Crystal record: Hf2GaAs3 (P-4m2)

Hf2GaAs3 was built from Hf2GeAs3 (P-4m2; itself a constructed crystal) by replacing Ge by Ga.

Method
Our DFT code relaxed the cell in r2SCAN, with our DFT code's soft PAW datasets, plane waves to 500 eV, Gaussian smearing of 0.1 eV. A copy was also relaxed with PBEsol (our DFT code).

Computing times, on virtual CPUs of a shared AMD EPYC server
Method | k-points | One run
r2SCAN (our DFT code) | 10×10×5 | 88 s on 1 CPU
PBEsol (our DFT code) | 10×10×5 | 48 s on 1 CPU
SCAN (VASP) | 10×10×5 | not given
HSE06 (our DFT code) | 8×8×4 | 79 s on 4 CPUs
N12-SX (VASP) | 8×8×4 | not given
One run is the wall time to compute the 6-atom cell from scratch, at fixed geometry with those k-points, plus any analysis of its bands, orbitals and charges, which differs between methods. N12-SX (VASP) takes its exact exchange from every second k-point along each axis.

The plasma energy is the unscreened one, from the bands' slopes on the Fermi surface, which was sampled on a fine grid of its own, and not on the k-mesh. It is not the plasmon's energy, which is shifted by transitions between bands. Among metals that have been measured, Drude fits to optical data mostly come within 10% of such values for simple and noble metals. They are up to about 40% lower for transition metals and their compounds, and lower still for strongly correlated ones. The mean over directions is a root mean square, and can be far from the value in any one direction: here the values in the basal plane and along c differ by a factor of up to 2.1. Spin-orbit coupling can matter with Hf: in tests on metals with 5d elements, it lowered the plasma energy by 5% typically and 17% at most. The resistivity is only the part that phonons cause in a perfect, ordered crystal, by the Boltzmann equation with harmonic phonons and no thermal expansion. In tests, half of 74 compounds measured 1.1 to 2 times r2SCAN's value, or 1.2 to 2.1 times PBEsol's, in part from their defects. A quarter measured more, carbides often several times as much, and a few about a third less than was computed. Spin-orbit coupling is left out, and can matter with Hf: in tests with Ta, W, Re, Ir and Pt, leaving it out put the resistivity 4 to 36% low. The mean over directions is the inverse of the mean conductivity, and is near a polycrystal's value.

Properties
Property | Method and value
Formation energy (eV/atom) | r2SCAN gives −0.811, PBEsol gives −0.772
Volume per atom (Å³) | r2SCAN gives 18.49, PBEsol gives 18.03
Resistivity from phonons at 300 K (mean over directions), in μΩ cm | r2SCAN gives 29.7, PBEsol gives 27.6
Drude plasma energy (mean over directions), in eV | r2SCAN gives 4.29, PBEsol gives 4.20

It has no band gap in r2SCAN, and the states at the Fermi level are mainly Hf d and As p. It has none in HSE06 or N12-SX either.

Stability
At 0 K, r2SCAN finds no imaginary vibration in a supercell of 192 atoms.

Structure
The crystal is tetragonal, P-4m2 (No. 115), with a = 3.669 Å, c = 8.241 Å. Its sites are Ga 1a (0, 0, 0); As 1b (1/2, 1/2, 0), 2g (1/2, 0, 0.381); Hf 2g (0, 1/2, 0.272).